Relaxed crystal structures

Ta4C2N (I4/mmm), relaxed in r2SCAN:
{"group": "I4/mmm", "cell": {"a": 4.424, "c": 8.692}, "sites": [["Ta", "4c", 0, 0.5, 0], ["Ta", "4e", 0, 0, 0.2502], ["C", "4d", 0, 0.5, 0.25], ["N", "2a", 0, 0, 0]]}

Ta4C2N (P63/mmc), relaxed in r2SCAN:
{"group": "P6_3/mmc", "cell": {"a": 3.065, "c": 20.923}, "sites": [["Ta", "4f", "1/3", "2/3", 0.058], ["Ta", "4f", "2/3", "1/3", 0.1806], ["C", "4e", 0, 0, 0.1176], ["N", "2b", 0, 0, 0.25]]}

V4C2N (C2/c), no spin, relaxed in r2SCAN:
{"group": "C2/c", "cell": {"a": 5.738, "b": 11.617, "c": 5.041, "beta": 124.83}, "sites": [["V", "8f", 0.2683, 0.0668, 0.2769], ["V", "8f", 0.2575, 0.806, 0.2496], ["N", "4e", 0, 0.1853, 0.25], ["C", "4e", 0, 0.4394, 0.25], ["C", "4e", 0, 0.6853, 0.25]]}

V4C2N (P4122), no spin, relaxed in r2SCAN:
{"group": "P4_122", "cell": {"a": 5.779, "c": 8.263}, "sites": [["V", "8d", 0.2592, 0.9982, 0.0146], ["V", "8d", 0.2604, 0.5114, -0.0049], ["N", "4b", 0.5, 0.2502, 0], ["C", "4a", 0, 0.7561, 0], ["C", "4b", 0.5, 0.7573, 0]]}

Nb4C2N (P2/c), relaxed in r2SCAN:
{"group": "P2/c", "cell": {"a": 5.401, "b": 6.3, "c": 5.449, "beta": 110.18}, "sites": [["Nb", "4g", 0.2626, 0.13, -0.0062], ["Nb", "4g", 0.2549, 0.6192, 0.0063], ["C", "2f", 0.5, 0.8768, 0.25], ["C", "2f", 0.5, 0.3716, 0.25], ["N", "2e", 0, 0.6249, 0.25]]}

Ti4C2N (P2/c), relaxed in r2SCAN:
{"group": "P2/c", "cell": {"a": 5.248, "b": 6.088, "c": 5.278, "beta": 110.01}, "sites": [["Ti", "4g", 0.2679, 0.1353, -0.0066], ["Ti", "4g", 0.2513, 0.6144, 0.0138], ["C", "2f", 0.5, 0.8759, 0.25], ["C", "2f", 0.5, 0.3728, 0.25], ["N", "2e", 0, 0.6283, 0.25]]}

Ta4C2N (P63/mmc), relaxed in r2SCAN:
{"group": "P6_3/mmc", "cell": {"a": 3.122, "c": 20.386}, "sites": [["Ta", "4f", "1/3", "2/3", 0.0617], ["Ta", "4f", "2/3", "1/3", 0.1795], ["C", "4e", 0, 0, 0.1193], ["N", "2c", "1/3", "2/3", 0.25]]}

Ta4C2N (P-3m1), no spin, relaxed in r2SCAN:
{"group": "P-3m1", "cell": {"a": 3.071, "c": 10.363}, "sites": [["N", "1a", 0, 0, 0], ["Ta", "2d", "1/3", "2/3", 0.1359], ["C", "2c", 0, 0, 0.2628], ["Ta", "2d", "2/3", "1/3", 0.3831]]}

V4C2N (C2/m), no spin, relaxed in r2SCAN:
{"group": "C2/m", "cell": {"a": 5.035, "b": 8.74, "c": 9.533, "beta": 100.66}, "sites": [["N", "4g", 0, 0.3316, 0], ["N", "2d", 0, 0.5, 0.5], ["C", "4i", 0.7556, 0, 0.2544], ["C", "8j", 0.7536, 0.3352, 0.2534], ["V", "4i", 0.3996, 0, 0.127], ["V", "8j", 0.367, 0.3229, 0.1333], ["V", "4i", 0.138, 0, 0.3648], ["V", "8j", 0.1214, 0.3404, 0.3746]]}

V4C2N (C2), relaxed in r2SCAN:
{"group": "C2", "cell": {"a": 5.044, "b": 8.723, "c": 9.512, "beta": 99.93}, "sites": [["N", "2a", 0, 0.3333, 0], ["N", "2a", 0, 0.6649, 0], ["N", "2b", 0, 0.1626, 0.5], ["C", "4c", 0.753, -0.0015, 0.254], ["C", "4c", 0.7486, 0.332, 0.2536], ["C", "4c", 0.7474, 0.6637, 0.2536], ["V", "4c", 0.3986, -0.0028, 0.1334], ["V", "4c", 0.3678, 0.3204, 0.1337], ["V", "4c", 0.3633, 0.675, 0.1263], ["V", "4c", 0.1371, 0.6648, 0.3744], ["V", "4c", 0.1142, 0.0052, 0.3667], ["V", "4c", 0.1144, 0.3244, 0.3726]]}

V4C2N (P2/c), no spin, relaxed in r2SCAN:
{"group": "P2/c", "cell": {"a": 5.032, "b": 5.794, "c": 5.054, "beta": 110.28}, "sites": [["V", "4g", 0.2713, 0.1311, -0.0111], ["V", "4g", 0.2513, 0.6115, 0.0132], ["N", "2f", 0.5, 0.8778, 0.25], ["C", "2f", 0.5, 0.3695, 0.25], ["C", "2e", 0, 0.6303, 0.25]]}

V4C2N (C2/m), no spin, relaxed in r2SCAN:
{"group": "C2/m", "cell": {"a": 9.554, "b": 2.913, "c": 5.033, "beta": 101.52}, "sites": [["N", "2a", 0, 0, 0], ["C", "4i", 0.248, 0, 0.7481], ["V", "4i", 0.1342, 0, 0.3592], ["V", "4i", 0.1277, 0.5, 0.8807]]}
